Relaxed crystal structures

Ho4Ni10Ga21 (C2/m), relaxed in r2SCAN:
{"group": "C2/m", "cell": {"a": 20.696, "b": 4.039, "c": 15.274, "beta": 124.85}, "sites": [["Ho", "4i", 0.2708, 0, 0.6768], ["Ho", "4i", 0.3804, 0, 0.1675], ["Ni", "4i", 0.0017, 0, 0.6851], ["Ni", "4i", 0.153, 0, 0.3889], ["Ni", "4i", 0.2505, 0, 0.8853], ["Ni", "4i", 0.3679, 0, 0.3964], ["Ni", "4i", 0.476, 0, 0.894], ["Ga", "2a", 0, 0, 0], ["Ga", "4i", 0.0401, 0, 0.8686], ["Ga", "4i", 0.1018, 0, 0.4982], ["Ga", "4i", 0.1135, 0, 0.204], ["Ga", "4i", 0.1264, 0, 0.6943], ["Ga", "4i", 0.2031, 0, 0.0032], ["Ga", "4i", 0.2527, 0, 0.2064], ["Ga", "4i", 0.2992, 0, 0.497], ["Ga", "4i", 0.383, 0, 0.9473], ["Ga", "4i", 0.4349, 0, 0.7045], ["Ga", "4i", 0.4944, 0, 0.4098]]}

HoNiIn4 (Cmcm), relaxed in r2SCAN:
{"group": "Cmcm", "cell": {"a": 4.36, "b": 16.296, "c": 7.283}, "sites": [["Ho", "4c", 0, 0.1241, 0.25], ["Ni", "4c", 0, 0.7717, 0.25], ["In", "8f", 0, 0.3135, 0.0479], ["In", "4c", 0, 0.9291, 0.25], ["In", "4b", 0, 0.5, 0]]}

Ho4Ni4Ga16H (Cm), no spin, relaxed in r2SCAN:
{"group": "Cm", "cell": {"a": 8.102, "b": 13.146, "c": 7.81, "beta": 104.94}, "sites": [["Ho", "2a", 0.0539, 0, 0.2378], ["Ho", "2a", 0.5595, 0, 0.238], ["Ho", "4b", 0.9382, 0.2505, 0.7638], ["Ni", "2a", 0.3862, 0, 0.5547], ["Ni", "2a", 0.8858, 0, 0.5548], ["Ni", "4b", 0.6099, 0.2504, 0.4498], ["Ga", "2a", 0.4625, 0, 0.8615], ["Ga", "2a", 0.9628, 0, 0.8607], ["Ga", "4b", 0.5324, 0.2497, 0.1425], ["Ga", "4b", 0.1535, 0.0994, 0.6314], ["Ga", "4b", 0.6563, 0.0997, 0.631], ["Ga", "4b", 0.3413, 0.1572, 0.3742], ["Ga", "4b", 0.8408, 0.1481, 0.3744], ["Ga", "4b", 0.2472, 0.125, 0.0011], ["Ga", "4b", 0.7474, 0.1256, 0.0006], ["H", "2a", 0.3346, 0, 0.3512]]}

HoNiGa4 (Cmcm), no spin, relaxed in r2SCAN:
{"group": "Cmcm", "cell": {"a": 4.048, "b": 15.051, "c": 6.536}, "sites": [["Ho", "4c", 0, 0.1196, 0.25], ["Ni", "4c", 0, 0.7754, 0.25], ["Ga", "8f", 0, 0.3143, 0.052], ["Ga", "4c", 0, 0.9293, 0.25], ["Ga", "4b", 0, 0.5, 0]]}

HoNiAl4 (Cmcm), relaxed in r2SCAN:
{"group": "Cmcm", "cell": {"a": 4.027, "b": 15.262, "c": 6.58}, "sites": [["Ho", "4c", 0, 0.1182, 0.25], ["Ni", "4c", 0, 0.7729, 0.25], ["Al", "8f", 0, 0.3111, 0.0532], ["Al", "4c", 0, 0.9232, 0.25], ["Al", "4b", 0, 0.5, 0]]}

HoPdGa4 (Cmcm), relaxed in r2SCAN:
{"group": "Cmcm", "cell": {"a": 4.196, "b": 15.319, "c": 6.655}, "sites": [["Ho", "4c", 0, 0.1218, 0.25], ["Pd", "4c", 0, 0.777, 0.25], ["Ga", "8f", 0, 0.324, 0.0506], ["Ga", "4c", 0, 0.9373, 0.25], ["Ga", "4b", 0, 0.5, 0]]}

Ho4Pd4Ga16H (Cm), no spin, relaxed in r2SCAN:
{"group": "Cm", "cell": {"a": 8.429, "b": 13.374, "c": 7.953, "beta": 105.52}, "sites": [["Ho", "2a", 0.059, 0, 0.2417], ["Ho", "2a", 0.563, 0, 0.2436], ["Ho", "4b", 0.9403, 0.2516, 0.7523], ["Pd", "2a", 0.3917, 0, 0.561], ["Pd", "2a", 0.8897, 0, 0.5552], ["Pd", "4b", 0.6123, 0.25, 0.4417], ["Ga", "2a", 0.4715, 0, 0.8785], ["Ga", "2a", 0.97, 0, 0.8746], ["Ga", "4b", 0.531, 0.2499, 0.1207], ["Ga", "4b", 0.1607, 0.1, 0.6458], ["Ga", "4b", 0.6652, 0.1002, 0.647], ["Ga", "4b", 0.338, 0.1568, 0.3459], ["Ga", "4b", 0.8394, 0.1473, 0.3513], ["Ga", "4b", 0.2495, 0.1248, -0.0044], ["Ga", "4b", 0.7513, 0.1255, -0.002], ["H", "2a", 0.3348, 0, 0.3367]]}

HoPdGa4 (Cmcm), relaxed in BEEF-vdW:
{"group": "Cmcm", "cell": {"a": 4.289, "b": 15.598, "c": 6.753}, "sites": [["Ho", "4c", 0, 0.1241, 0.25], ["Pd", "4c", 0, 0.7784, 0.25], ["Ga", "8f", 0, 0.3237, 0.0494], ["Ga", "4c", 0, 0.9392, 0.25], ["Ga", "4b", 0, 0.5, 0]]}

Ho4Ni10In21 (C2/m), relaxed in r2SCAN:
{"group": "C2/m", "cell": {"a": 22.519, "b": 4.283, "c": 16.878, "beta": 124.48}, "sites": [["Ho", "4i", 0.2683, 0, 0.6683], ["Ho", "4i", 0.3782, 0, 0.1717], ["Ni", "4i", 0.0072, 0, 0.6877], ["Ni", "4i", 0.1532, 0, 0.3853], ["Ni", "4i", 0.2463, 0, 0.8831], ["Ni", "4i", 0.3595, 0, 0.3946], ["Ni", "4i", 0.4761, 0, 0.894], ["In", "2a", 0, 0, 0], ["In", "4i", 0.0404, 0, 0.8631], ["In", "4i", 0.1005, 0, 0.4932], ["In", "4i", 0.1158, 0, 0.2075], ["In", "4i", 0.1314, 0, 0.6968], ["In", "4i", 0.2027, 0, 0.0014], ["In", "4i", 0.2506, 0, 0.2077], ["In", "4i", 0.2977, 0, 0.4969], ["In", "4i", 0.3807, 0, 0.9459], ["In", "4i", 0.4369, 0, 0.7045], ["In", "4i", 0.4859, 0, 0.4044]]}

Ho4Pd10In21 (C2/m), relaxed in r2SCAN:
{"group": "C2/m", "cell": {"a": 23.062, "b": 4.402, "c": 17.453, "beta": 124.49}, "sites": [["Ho", "4i", 0.2689, 0, 0.6688], ["Ho", "4i", 0.3774, 0, 0.171], ["Pd", "4i", 0.0084, 0, 0.6894], ["Pd", "4i", 0.1531, 0, 0.3833], ["Pd", "4i", 0.2466, 0, 0.8834], ["Pd", "4i", 0.3596, 0, 0.3951], ["Pd", "4i", 0.4746, 0, 0.8897], ["In", "2a", 0, 0, 0], ["In", "4i", 0.0432, 0, 0.8669], ["In", "4i", 0.1009, 0, 0.4934], ["In", "4i", 0.1176, 0, 0.2052], ["In", "4i", 0.1322, 0, 0.698], ["In", "4i", 0.2007, 0, -0.0003], ["In", "4i", 0.2491, 0, 0.2081], ["In", "4i", 0.2979, 0, 0.497], ["In", "4i", 0.3829, 0, 0.9494], ["In", "4i", 0.4376, 0, 0.706], ["In", "4i", 0.487, 0, 0.4062]]}

Ho4Ni10Al21 (C2/m), relaxed in r2SCAN:
{"group": "C2/m", "cell": {"a": 20.762, "b": 4.029, "c": 15.362, "beta": 124.9}, "sites": [["Ho", "4i", 0.27, 0, 0.675], ["Ho", "4i", 0.3797, 0, 0.1673], ["Ni", "4i", 0.0034, 0, 0.6872], ["Ni", "4i", 0.1536, 0, 0.3874], ["Ni", "4i", 0.2477, 0, 0.8837], ["Ni", "4i", 0.3687, 0, 0.399], ["Ni", "4i", 0.4757, 0, 0.8949], ["Al", "2a", 0, 0, 0], ["Al", "4i", 0.0374, 0, 0.8671], ["Al", "4i", 0.1014, 0, 0.4941], ["Al", "4i", 0.112, 0, 0.2026], ["Al", "4i", 0.1258, 0, 0.6902], ["Al", "4i", 0.204, 0, 0.0058], ["Al", "4i", 0.2536, 0, 0.2067], ["Al", "4i", 0.3008, 0, 0.5006], ["Al", "4i", 0.3816, 0, 0.9468], ["Al", "4i", 0.4362, 0, 0.7073], ["Al", "4i", 0.4928, 0, 0.4075]]}

Ho4Pd10Ga21 (C2/m), relaxed in r2SCAN:
{"group": "C2/m", "cell": {"a": 21.412, "b": 4.23, "c": 15.795, "beta": 124.76}, "sites": [["Ho", "4i", 0.272, 0, 0.6789], ["Ho", "4i", 0.3786, 0, 0.166], ["Pd", "4i", 0.0043, 0, 0.6862], ["Pd", "4i", 0.1551, 0, 0.3898], ["Pd", "4i", 0.2529, 0, 0.8872], ["Pd", "4i", 0.3662, 0, 0.3929], ["Pd", "4i", 0.4742, 0, 0.8874], ["Ga", "2a", 0, 0, 0], ["Ga", "4i", 0.0458, 0, 0.8749], ["Ga", "4i", 0.1029, 0, 0.5012], ["Ga", "4i", 0.1166, 0, 0.2018], ["Ga", "4i", 0.1294, 0, 0.6991], ["Ga", "4i", 0.1997, 0, -0.0002], ["Ga", "4i", 0.2477, 0, 0.2041], ["Ga", "4i", 0.2995, 0, 0.4943], ["Ga", "4i", 0.3864, 0, 0.951], ["Ga", "4i", 0.4344, 0, 0.7013], ["Ga", "4i", 0.4952, 0, 0.4112]]}

Ho4Ni4Ga16H (P1), no spin, relaxed in r2SCAN:
{"group": "P1", "cell": {"a": 8.107, "b": 7.72, "c": 7.811, "alpha": 97.85, "beta": 105.04, "gamma": 58.34}, "sites": [["Ho", "1a", 0.0539, 0, 0.2378], ["Ho", "1a", 0.5592, -0.0001, 0.2377], ["Ho", "1a", 0.6865, 0.5021, 0.7621], ["Ho", "1a", 0.1879, 0.4997, 0.7623], ["Ni", "1a", 0.386, -0.0002, 0.554], ["Ni", "1a", 0.8849, 0.0012, 0.5543], ["Ni", "1a", 0.3588, 0.5005, 0.4483], ["Ni", "1a", 0.8596, 0.4996, 0.4481], ["Ga", "1a", 0.4623, 0.0004, 0.861], ["Ga", "1a", 0.962, 0.0002, 0.8604], ["Ga", "1a", 0.2826, 0.4991, 0.1409], ["Ga", "1a", 0.7824, 0.4999, 0.1407], ["Ga", "1a", 0.0536, 0.1995, 0.6305], ["Ga", "1a", 0.2521, 0.8018, 0.6297], ["Ga", "1a", 0.5564, 0.1997, 0.6306], ["Ga", "1a", 0.7552, 0.8013, 0.6294], ["Ga", "1a", 0.1824, 0.3164, 0.3733], ["Ga", "1a", 0.4972, 0.6869, 0.3729], ["Ga", "1a", 0.6915, 0.2974, 0.3734], ["Ga", "1a", 0.988, 0.705, 0.3735], ["Ga", "1a", 0.1214, 0.2504, -0.0009], ["Ga", "1a", 0.3717, 0.7508, 0.0003], ["Ga", "1a", 0.6213, 0.2518, -0.0001], ["Ga", "1a", 0.8728, 0.7489, -0.0003], ["H", "1a", 0.3268, 0.0158, 0.3503]]}

Ho8Pd20Ga42H (P1), no spin, relaxed in r2SCAN:
{"group": "P1", "cell": {"a": 10.945, "b": 8.453, "c": 15.851, "alpha": 89.97, "beta": 124.16, "gamma": 78.88}, "sites": [["Ho", "1a", 0.544, 0.864, 0.6789], ["Ho", "1a", 0.5418, 0.3645, 0.6748], ["Ho", "1a", 0.4512, 0.1458, 0.3137], ["Ho", "1a", 0.4511, 0.6275, 0.3137], ["Ho", "1a", 0.7546, 0.8127, 0.1637], ["Ho", "1a", 0.7611, 0.3082, 0.1599], ["Ho", "1a", 0.2404, 0.1896, 0.8305], ["Ho", "1a", 0.2409, 0.6895, 0.8305], ["Pd", "1a", 0.0067, 0.9969, 0.6838], ["Pd", "1a", 0.007, 0.4993, 0.6823], ["Pd", "1a", 0.9904, 0.0021, 0.3115], ["Pd", "1a", 0.9914, 0.5022, 0.3087], ["Pd", "1a", 0.3087, 0.9223, 0.3852], ["Pd", "1a", 0.3175, 0.421, 0.4], ["Pd", "1a", 0.69, 0.0746, 0.6085], ["Pd", "1a", 0.6894, 0.5798, 0.6081], ["Pd", "1a", 0.5032, 0.8747, 0.8827], ["Pd", "1a", 0.5047, 0.3732, 0.8856], ["Pd", "1a", 0.4915, 0.1268, 0.1094], ["Pd", "1a", 0.4921, 0.6269, 0.1099], ["Pd", "1a", 0.7286, 0.8173, 0.3869], ["Pd", "1a", 0.7402, 0.3145, 0.3973], ["Pd", "1a", 0.2659, 0.1827, 0.6045], ["Pd", "1a", 0.2656, 0.6846, 0.6047], ["Pd", "1a", 0.9453, 0.7636, 0.8836], ["Pd", "1a", 0.9467, 0.2633, 0.8847], ["Pd", "1a", 0.0484, 0.2381, 0.1094], ["Pd", "1a", 0.0506, 0.7364, 0.1085], ["Ga", "1a", -0.0005, 0.0001, -0.0028], ["Ga", "1a", 0.0069, 0.4978, -0.0009], ["Ga", "1a", 0.0915, 0.9768, 0.8729], ["Ga", "1a", 0.0872, 0.478, 0.8693], ["Ga", "1a", 0.9088, 0.019, 0.1224], ["Ga", "1a", 0.8925, 0.5309, 0.1125], ["Ga", "1a", 0.2061, 0.9486, 0.4987], ["Ga", "1a", 0.1998, 0.4502, 0.4995], ["Ga", "1a", 0.7917, 0.0472, 0.4962], ["Ga", "1a", 0.7912, 0.5561, 0.4957], ["Ga", "1a", 0.2336, 0.9412, 0.1984], ["Ga", "1a", 0.196, 0.4503, 0.2124], ["Ga", "1a", 0.7649, 0.06, 0.7957], ["Ga", "1a", 0.7652, 0.5577, 0.7959], ["Ga", "1a", 0.2556, 0.9364, 0.6956], ["Ga", "1a", 0.2582, 0.4348, 0.6967], ["Ga", "1a", 0.742, 0.0655, 0.299], ["Ga", "1a", 0.7439, 0.5628, 0.299], ["Ga", "1a", 0.3993, 0.9003, 0.9965], ["Ga", "1a", 0.3954, 0.4006, 0.9961], ["Ga", "1a", 0.5986, 0.0988, -0.0029], ["Ga", "1a", 0.5925, 0.6032, -0.0045], ["Ga", "1a", 0.4922, 0.8766, 0.2007], ["Ga", "1a", 0.5285, 0.3676, 0.2065], ["Ga", "1a", 0.5025, 0.1262, 0.7929], ["Ga", "1a", 0.5023, 0.6226, 0.7929], ["Ga", "1a", 0.5953, 0.851, 0.4887], ["Ga", "1a", 0.6023, 0.3488, 0.4941], ["Ga", "1a", 0.4026, 0.144, 0.5053], ["Ga", "1a", 0.4019, 0.6548, 0.5054], ["Ga", "1a", 0.7699, 0.8061, 0.9456], ["Ga", "1a", 0.7702, 0.3101, 0.9459], ["Ga", "1a", 0.2245, 0.1902, 0.0454], ["Ga", "1a", 0.2242, 0.6958, 0.043], ["Ga", "1a", 0.8686, 0.7818, 0.6988], ["Ga", "1a", 0.8683, 0.2831, 0.699], ["Ga", "1a", 0.1316, 0.2126, 0.298], ["Ga", "1a", 0.1299, 0.7219, 0.2968], ["Ga", "1a", 0.9898, 0.7519, 0.4087], ["Ga", "1a", 0.9911, 0.2524, 0.4089], ["Ga", "1a", 0.0089, 0.2475, 0.587], ["Ga", "1a", 0.0078, 0.7482, 0.5854], ["H", "1a", 0.3826, 0.404, 0.2263]]}
